Relaxed structures: amorphous Hf53Nb25La22 oxide

A learned potential made each cell by melting and quenching, and DFT then relaxed it at 0 K.

A cell of the glass, with its volume free (Hf18La8Nb8O68), relaxed in r2SCAN+rVV10:
102
Lattice="11.2479 0 0 0 11.2479 0 0 0 11.2479" pbc="T T T"
Hf 10.051 7.186 0.116
Hf 2.976 1.41 0.181
O 0.792 1.775 0.16
O 9.337 2.718 0.242
O 5.561 6.279 0.273
O 9.999 9.159 0.72
O 7.65 10.717 0.822
O 2.181 10.76 0.796
O 4.726 0.851 1.083
O 8.637 6.122 1.058
O 5.436 9.16 1.057
O 3.199 3.264 1.205
O 11.199 4.172 1.3
O 5.858 3.739 1.415
Hf 10.676 2.189 1.841
O 10.976 6.801 1.849
Hf 6.758 5.978 1.914
La 3.784 7.919 1.999
O 11.122 0.075 2.118
O 8.86 1.166 2.156
Hf 9.268 10.307 2.245
Hf 6.037 10.692 2.151
Hf 1.632 4.338 2.481
Hf 4.601 2.436 2.583
Hf 9.796 5.298 2.744
Nb 1.68 10.884 2.666
O 2.973 1.042 2.796
O 6.324 1.342 2.924
O 2.587 6.067 2.944
O 7.364 7.562 2.937
O 5.115 6.26 3.032
O 1.944 9.098 2.993
O 0.973 2.455 3.121
O 7.806 4.733 3.088
Hf 7.628 2.767 3.435
O 7.616 10.061 3.405
O 9.647 3.184 3.456
O 4.725 10.059 3.727
O 3.124 3.603 3.797
O 0.289 4.996 3.828
O 10.072 9.323 3.854
O 5.589 3.652 3.967
La 0.609 7.331 4.11
O 9.518 6.633 4.294
Hf 4.099 5.381 4.431
Hf 8.348 8.28 4.46
O 1.467 0.084 4.621
O 4.386 1.409 4.847
Hf 2.247 1.973 4.775
O 7.468 2.493 5.422
O 4.613 7.108 5.545
Nb 4.596 10.758 5.477
O 2.365 5.781 5.604
O 0.815 2.768 5.877
Hf 5.484 2.876 5.899
O 1.364 8.405 6.009
La 9.784 3.252 6.114
O 7.172 7.803 6.137
O 6.229 10.916 6.114
O 5.206 4.849 6.211
La 11.121 10.493 6.212
O 3.327 3.104 6.453
O 9.399 8.9 6.503
O 3.811 9.398 6.627
O 9.639 0.978 6.694
Hf 2.927 7.446 6.769
O 3.175 0.472 6.937
Nb 6.038 6.499 6.886
Hf 1.622 4.354 6.995
O 7.597 5.118 7.024
O 11.003 4.62 7.551
O 5.497 2.03 7.683
La 7.642 0.818 7.89
O 2.328 5.953 8.123
O 4.79 7.083 8.145
Nb 8.523 8.375 8.093
Hf 3.496 2.087 8.311
Nb 2.915 10.247 8.283
O 0.901 10.457 8.324
O 8.825 3.158 8.538
O 2.419 8.381 8.61
O 1.851 3.235 8.671
O 7.32 6.948 8.666
O 7.457 9.737 8.661
Nb 7.963 4.787 8.878
O 4.455 10.154 9.246
O 9.779 8.28 9.428
O 2.611 0.63 9.534
O 6.328 4.426 9.649
O 9.358 5.52 9.911
Nb 2.303 6.756 9.906
O 9.419 0.399 9.974
La 11.045 3.75 9.959
O 6.903 1.541 10.121
O 4.148 2.616 10.136
La 5.653 8.399 10.137
O 0.561 6.555 10.484
La 0.234 10.672 10.503
O 3.074 5.258 10.669
Hf 4.846 4.322 11.05
O 3.273 7.945 10.974
Nb 8.246 1.146 11.201

A cell of the glass, with its volume free (Hf18La7Nb9O69), relaxed in r2SCAN+rVV10:
103
Lattice="11.0374 0 0 0 11.0374 0 0 0 11.0374" pbc="T T T"
O 3.644 3.397 0.038
O 9.574 9.303 0.023
O 2.567 1.12 0.149
O 5.538 6.401 0.444
Hf 9.439 5.068 0.516
O 3.602 9.37 0.455
La 3.235 6.705 0.647
O 6.577 8.914 0.595
O 8.43 0.706 0.915
O 1.033 10.022 0.984
Hf 4.405 1.845 1.167
O 6.205 2.76 1.179
O 1.069 3.198 1.316
O 9.249 3.2 1.408
Hf 8.2 9.887 1.429
Hf 10.937 8.355 1.619
La 10.689 1.204 1.716
O 7.781 5.269 1.765
Hf 6.928 7.025 1.783
O 8.75 7.831 2.112
O 2.398 5.284 2.219
O 10.596 5.496 2.197
O 1.919 7.987 2.243
Hf 2.985 9.812 2.402
O 4.296 0.298 2.5
Hf 7.548 3.345 2.532
O 9.942 9.917 2.62
O 3.864 2.971 2.919
Nb 2.02 3.723 3.023
O 1.65 1.652 3.301
O 7.435 9.722 3.319
O 10.765 7.606 3.599
O 6.118 4.377 3.745
O 6.361 7.023 3.726
O 4.126 8.855 3.813
O 1.58 10.252 3.783
O 7.364 1.849 3.861
Nb 10.339 5.564 4.021
O 8.821 4.217 4.084
Hf 8.959 8.616 4.201
La 5.909 0.111 4.299
O 10.334 1.097 4.258
O 0.476 3.872 4.261
O 2.904 4.515 4.686
Hf 4.629 3.461 4.798
O 8.837 6.628 4.751
Nb 1.007 0.775 4.857
La 1.664 8.117 4.877
Hf 7.229 5.406 5.133
Hf 5.35 8.011 5.293
O 4.516 1.58 5.411
O 0.612 5.98 5.435
La 8.832 2.281 5.714
O 10.312 9.237 5.668
O 7.433 8.545 5.757
O 1.77 2.127 6.026
O 6.34 3.635 6.126
O 5.685 6.209 6.203
O 7.652 0.279 6.274
Hf 1.585 4.296 6.276
O 3.533 7.765 6.298
O 1.591 10.356 6.316
O 5.399 9.79 6.431
O 8.64 4.603 6.572
O 10.547 0.84 6.876
O 3.762 3.816 6.854
Nb 7.216 9.845 7.28
Nb 10.941 9.925 7.329
O 10.951 3.658 7.351
La 3.559 1.116 7.455
O 1.937 5.769 7.7
Nb 5.432 4.13 7.764
Hf 3.519 7.07 8.147
O 9.143 9.884 8.149
O 9.091 2.431 8.398
Nb 9.072 4.495 8.415
O 7.054 5.134 8.353
O 9.762 6.322 8.443
O 0.149 8.373 8.427
Nb 0.018 1.945 8.46
O 5.491 2.542 8.642
O 7.443 8.081 8.589
O 1.891 2.648 8.732
O 0.873 0.03 8.798
O 4.623 5.543 8.889
O 6.546 10.664 8.873
O 3.657 10.472 9.075
O 4.97 8.03 9.221
Hf 0.674 6.297 9.264
Hf 9.271 8.146 9.472
Hf 6.423 6.618 9.625
O 2.281 7.653 9.601
O 10.667 4.518 9.872
O 8.196 4.133 10.148
La 7.391 1.857 10.254
O 11.023 1.883 10.32
Hf 5.255 9.832 10.25
Hf 2.088 10.448 10.345
O 1.96 5.154 10.415
Nb 1.874 3.269 10.617
O 8.179 6.747 10.705
O 5.449 0.616 11.027
O 10.813 7.037 10.982

A cell of the glass, with its volume free (Hf18La8Nb8O68), relaxed in r2SCAN+rVV10:
102
Lattice="11.0647 0 0 0 11.0647 0 0 0 11.0647" pbc="T T T"
O 3.201 3.013 0.226
La 10.753 5.287 0.184
Nb 9.769 8.427 0.382
O 7.535 0.461 0.464
Nb 10.952 0.94 0.515
O 10.611 10.164 0.621
O 4.529 0.572 0.785
O 8.084 9.101 0.833
O 0.682 7.661 0.912
O 3.679 7.809 0.899
O 0.272 3.039 1.023
O 8.729 3.738 1.037
O 2.102 5.005 0.983
Hf 5.014 2.585 1.211
O 6.064 6.892 1.202
Nb 4.44 9.835 1.232
O 1.569 1.057 1.426
Hf 4.062 5.995 1.922
O 9.535 7.342 1.922
O 6.829 2.182 1.976
Nb 2.099 3.234 1.961
O 9.569 1.225 2.062
O 5.216 4.325 2.215
O 6.013 9.938 2.369
Hf 7.639 0.186 2.521
O 3.526 2.177 2.646
Hf 10.009 3.244 2.653
O 10.727 5.143 2.726
O 3.344 9.685 2.772
La 7.273 7.652 3.032
Hf 0.267 7.15 3.133
O 2.822 4.574 3.253
O 2.414 7.033 3.27
O 4.928 6.899 3.522
O 0.86 2.678 3.564
O 0.505 9.196 3.562
La 1.735 0.201 3.669
O 8.478 9.87 3.737
O 7.245 1.19 4.242
La 6.201 3.539 4.283
Hf 3.884 8.461 4.361
O 9.47 2.858 4.513
O 9.69 7.545 4.466
O 7.554 5.467 4.778
Nb 2.592 5.636 4.805
O 10.678 0.543 4.934
Hf 10.168 9.524 4.952
O 0.766 6.349 5.075
O 5.702 8.741 5.183
O 3.225 10.186 5.298
O 4.53 2.308 5.403
O 4.293 4.873 5.478
Hf 8.71 1.289 5.562
Hf 0.427 2.698 5.646
Hf 9.256 6.052 5.801
O 3.22 7.251 5.842
O 1.863 4.167 5.901
Hf 4.079 0.65 6.234
O 2.089 1.591 6.23
O 10.325 4.362 6.323
O 8.782 10.441 6.408
O 7.832 7.616 6.489
Hf 6.957 9.541 6.494
O 0.291 9.336 6.572
O 6.002 0.233 6.674
O 7.701 2.558 6.731
La 5.641 6.099 6.936
Hf 3.497 3.489 7.062
O 10.195 1.959 7.153
O 10.124 7.018 7.456
La 1.321 7.306 7.496
O 5.478 3.839 7.581
O 8.271 5.299 7.562
Nb 9.303 3.682 7.941
O 3.428 5.38 8.016
O 4.288 1.502 8.069
Hf 6.348 2.117 8.224
La 10.57 10.716 8.23
O 6.812 8.988 8.369
Hf 8.405 7.355 8.508
O 2.414 3.158 8.777
O 7.459 0.604 8.967
O 6.611 6.567 9.131
O 10.503 4.14 9.173
O 7.887 3.237 9.255
O 0.913 8.921 9.33
O 3.524 7.778 9.374
O 9.1 9.225 9.481
O 1.416 6.244 9.782
O 0.753 0.771 9.874
Hf 2.811 4.788 9.88
La 2.977 1.08 9.988
Hf 7.33 10.082 10.105
O 9.398 6.904 10.281
O 9.552 1.661 10.411
O 5.935 2.474 10.437
Hf 5.291 7.21 10.459
Nb 2.103 8.213 10.585
O 5.557 9.285 10.719
O 4.416 5.441 10.868
O 2.767 9.949 11.03
Nb 7.903 2.351 11.06

A cell of the glass, with its volume free (Hf18La7Nb9O69), relaxed in r2SCAN+rVV10:
103
Lattice="11.1236 0 0 0 11.1236 0 0 0 11.1236" pbc="T T T"
O 5.301 1.479 0.024
O 1.909 5.114 0.021
Hf 10.029 10.443 0.104
Hf 6.47 3.522 0.296
O 0.684 9.109 0.6
O 10.481 5.712 0.724
O 4.429 3.883 1.053
O 4.082 6.589 1.121
Hf 7.571 8.772 1.106
O 5.887 10.16 1.307
O 2.805 10.206 1.406
O 2.338 1.79 1.474
O 7.32 2.12 1.52
Hf 4.238 8.668 1.538
O 11.058 3.178 1.686
O 8.663 10.418 1.715
Hf 8.761 5.437 1.78
O 0.052 0.114 1.914
O 6.754 4.887 1.933
Nb 6.17 0.806 2.168
O 8.592 7.337 2.192
O 6.062 7.828 2.222
Nb 1.183 9.482 2.498
Nb 0.826 1.839 2.565
Hf 4.951 5.34 2.658
O 2.299 7.999 2.75
O 4.731 1.636 2.947
O 10.648 9.281 3.42
O 3.016 4.757 3.493
O 4.563 9.583 3.494
Hf 9.305 10.97 3.533
O 9.332 4.955 3.571
O 7.207 0.51 3.681
O 10.222 1.604 3.671
O 4.424 6.923 3.897
O 1.979 10.595 3.946
O 1.722 2.447 4.128
O 7.692 9.168 4.119
O 5.371 4.078 4.222
Nb 6.107 8.167 4.219
Hf 3.763 2.836 4.373
O 0.661 6.441 4.442
Nb 2.479 6.398 4.423
La 9.505 7.365 4.474
O 6.948 6.628 4.742
Nb 3.469 10.019 4.976
La 9.951 3.373 5.118
O 4.073 0.7 5.347
O 9.008 0.149 5.471
O 2.423 8.412 5.607
O 5.288 9.035 5.799
O 9.028 5.798 6.149
O 3.01 5.878 6.092
O 10.856 9.192 6.13
La 6.558 4.816 6.211
La 6.784 11.034 6.173
O 3.933 3.045 6.349
O 7.959 2.966 6.385
O 0.081 4.436 6.799
O 3.186 10.206 7.042
O 8.308 9.303 7.13
Nb 1.289 9.007 7.151
Hf 9.86 10.712 7.169
Hf 3.556 1.162 7.346
O 10.277 1.662 7.418
O 1.897 2.211 7.643
Nb 10.158 5.789 7.628
O 0.393 7.209 7.592
O 0.805 10.826 7.657
La 2.295 4.502 7.801
O 5.412 1.112 7.918
O 6.264 6.467 7.947
O 8.017 0.634 8.127
Hf 8.648 2.594 8.319
O 8.518 4.665 8.348
La 4.639 8.203 8.294
O 6.202 9.803 8.723
Hf 0.569 1.474 8.93
O 9.114 7.113 8.916
O 1.853 8.806 9.042
Hf 8.149 9.017 9.11
O 9.95 10.029 9.138
O 0.018 5.135 9.247
O 3.367 6.359 9.161
O 3.124 0.65 9.591
Hf 6.444 0.577 9.599
O 3.785 3.707 9.618
Hf 7.413 5.953 9.552
O 7.136 2.535 9.689
O 10.107 2.548 9.832
O 1.494 2.758 10.218
La 0.141 7.278 10.314
O 5.743 5.195 10.363
O 0.618 0.175 10.463
O 7.008 7.781 10.489
Hf 2.332 10.135 10.538
O 7.9 10.589 10.546
Nb 3.711 5.415 10.72
O 3.99 8.902 10.667
Hf 0.053 3.992 10.936
Hf 3.394 2.275 10.974
O 8.209 4.635 11.025
O 9.363 8.568 11.102

A cell of the glass, with its volume free (Hf18La8Nb8O68), relaxed in r2SCAN+rVV10:
102
Lattice="11.1146 0 0 0 11.1146 0 0 0 11.1146" pbc="T T T"
La 2.779 5.769 0.044
O 3.423 1.385 0.064
O 6.565 3.525 0.176
O 6.486 7.98 0.243
Nb 0.169 2.831 0.309
O 1.345 10.362 0.257
O 3.079 8.026 0.395
Hf 8.169 2.056 0.673
O 4.257 4.139 0.825
Hf 10.312 8.207 0.928
O 4.357 10.069 0.982
O 10.107 1.516 1.345
O 7.392 5.7 1.49
Hf 2.448 9.553 1.643
Hf 5.703 0.294 1.775
O 7.722 0.442 1.918
O 1.277 2.632 1.873
O 5.051 6.321 1.993
O 10.413 6.305 1.988
Hf 5.973 4.307 2.148
Hf 6.903 7.472 2.157
O 5.292 2.25 2.292
O 7.892 3.235 2.337
O 0.779 8.433 2.324
O 8.7 8.571 2.355
O 2.288 6.055 2.635
O 6.37 9.606 2.7
Hf 0.127 1.327 3.041
O 1.73 11.064 2.972
Nb 0.565 6.477 3.28
O 4.48 0.114 3.541
O 3.306 8.613 3.526
Hf 3.981 6.519 3.66
Hf 8.315 10.142 3.716
La 3.343 2.251 3.797
O 4.489 4.521 3.906
O 10.191 10.883 3.864
O 10.082 2.769 3.952
O 6.967 4.77 3.988
O 5.81 7.625 3.997
Nb 4.978 9.497 4.135
Nb 8.24 3.225 4.178
O 7.714 1.446 4.493
O 0.396 5.075 4.552
O 1.226 2.021 4.684
O 0.237 7.623 4.778
La 1.044 9.753 4.815
O 6.638 10.478 5.056
O 8.692 8.819 5.2
O 9.168 4.312 5.571
Hf 5.792 5.039 5.708
O 4.135 6.432 5.727
Hf 0.199 3.434 5.792
O 4.666 9.159 5.922
Hf 6.354 1.229 6.029
O 4.557 2.21 6.002
O 2.716 10.823 5.998
O 6.957 3.313 6.066
La 9.64 6.634 6.098
O 7.094 6.327 6.337
O 2.088 3.466 6.815
La 6.892 8.701 6.804
O 10.234 2.106 6.94
Hf 8.655 3.383 7.342
O 2.51 8.449 7.256
Nb 3.669 10.147 7.405
O 7.727 1.416 7.477
O 10.563 4.639 7.464
O 4.67 4.678 7.465
O 5.526 11.018 7.48
Nb 3.615 2.934 7.698
Hf 3.8 6.712 7.789
O 10.641 7.635 7.957
O 3.126 1.053 8.192
O 4.867 8.407 8.247
La 10.014 0.345 8.508
O 8.134 10.058 8.47
O 0.889 10.324 8.592
O 8.245 4.553 8.818
O 2.123 6.441 8.804
O 7.653 7.52 8.761
Hf 1.114 8.299 8.834
O 5.456 2.296 8.923
Hf 6.683 0.619 9.148
O 3.322 9.89 9.41
O 3.381 3.55 9.526
La 10.376 5.58 9.586
O 4.644 6.539 9.793
Hf 2.126 0.378 9.946
O 8.443 1.31 9.932
O 0.54 1.688 9.948
Nb 7.963 8.815 10.056
O 6.289 9.953 10.073
La 6.851 5.668 10.249
Hf 4.672 8.635 10.413
O 0.49 7.525 10.628
Nb 4.708 2.688 10.764
O 0.884 4.462 10.845
O 9.536 9.651 10.766
O 8.916 7.184 10.903
O 6.103 1.158 11.085
O 9.572 3.575 11.103

A cell of the glass, with its volume free (Hf18La7Nb9O69), relaxed in r2SCAN+rVV10:
103
Lattice="11.2173 0 0 0 11.2173 0 0 0 11.2173" pbc="T T T"
Nb 4.166 3.719 0.055
O 3.483 8.042 0.114
Hf 1.718 6.703 0.25
O 3.488 5.449 0.408
O 9.352 9.848 0.535
O 0.889 2.286 0.591
La 9.476 4.645 0.903
O 7.098 8.308 0.893
Hf 3.997 9.889 0.962
O 0.679 8.202 1.058
O 7.423 3.251 1.198
Hf 6.307 1.554 1.39
O 6.028 6.084 1.72
O 4.796 3.356 1.823
O 9.639 7.039 1.816
O 0.093 0.015 1.917
O 2.436 10.52 1.89
O 5.224 11.082 2.065
O 9.453 1.645 2.2
Nb 0.09 2.049 2.234
O 1.709 6.201 2.225
Hf 9.372 10.719 2.318
Nb 7.825 7.235 2.374
O 4.7 8.693 2.527
Hf 6.533 4.347 2.65
O 7.418 0.255 2.732
O 11.121 3.833 2.792
O 8.214 5.342 2.873
Hf 0.212 7.4 2.953
O 8.16 9.153 3.088
La 3.904 6.499 3.243
Nb 6.221 9.703 3.214
O 10.776 9.379 3.281
Hf 1.386 10.51 3.59
O 1.146 1.482 3.735
O 6.376 2.467 3.667
O 1.846 8.422 3.779
O 6.593 7.55 3.889
O 9.317 0.005 4.398
Nb 7.951 1.378 4.41
O 5.755 5.078 4.418
O 3.276 4.182 4.515
O 9.614 7.386 4.456
O 9.037 2.811 4.777
O 0.641 6.182 4.834
La 1.109 3.762 4.861
O 6.034 10.148 4.913
O 3 10.405 5.07
Hf 9.924 9.346 5.224
Hf 4.919 3.351 5.27
O 4.593 1.383 5.527
O 4.321 7.139 5.517
O 0.445 10.309 5.491
Hf 6.283 6.71 5.812
O 7.319 0.886 6.027
Nb 10.214 6.372 6.016
La 2.18 8.175 6.009
O 8.312 5.732 6.076
O 6.698 3.537 6.345
O 10.57 4.479 6.302
Nb 3.646 0.182 6.519
O 2.067 1.52 6.526
O 11.005 8.056 6.506
O 7.221 8.292 6.475
Hf 8.758 3.653 6.625
O 9.128 10.214 6.825
Hf 7.106 10.214 6.903
O 4.255 3.72 7.233
La 11.129 0.354 7.469
O 5.113 10.514 7.534
O 9.405 2.019 7.671
O 2.384 9.915 7.708
O 6.31 6.027 7.929
Hf 2.588 2.688 8.097
O 9.862 6.486 8.073
Hf 6.069 3.93 8.245
O 1.179 4.067 8.237
O 3.908 1.195 8.414
O 8.1 4.295 8.468
O 4.201 7.726 8.739
Nb 8.173 6.354 8.753
O 7.338 10.867 8.839
O 6.626 2.103 8.938
O 1.069 1.566 9.083
O 7.607 8.144 9.347
Nb 2.959 8.93 9.28
Hf 5.457 0.482 9.453
Hf 8.637 1.556 9.511
O 9.936 0.047 9.59
O 1.395 8.039 9.694
Hf 0.547 3.342 10.027
O 2.762 3.242 10.161
O 5.468 4.456 10.156
O 9.791 2.963 10.388
O 2.996 10.489 10.411
O 8.133 5.893 10.543
Hf 7.704 9.728 10.596
O 5.587 9.953 10.648
La 5.534 6.935 10.657
O 0.448 5.182 10.985
O 4.928 1.696 11.079
La 0.494 10.346 11.081
O 7.444 0.652 11.152
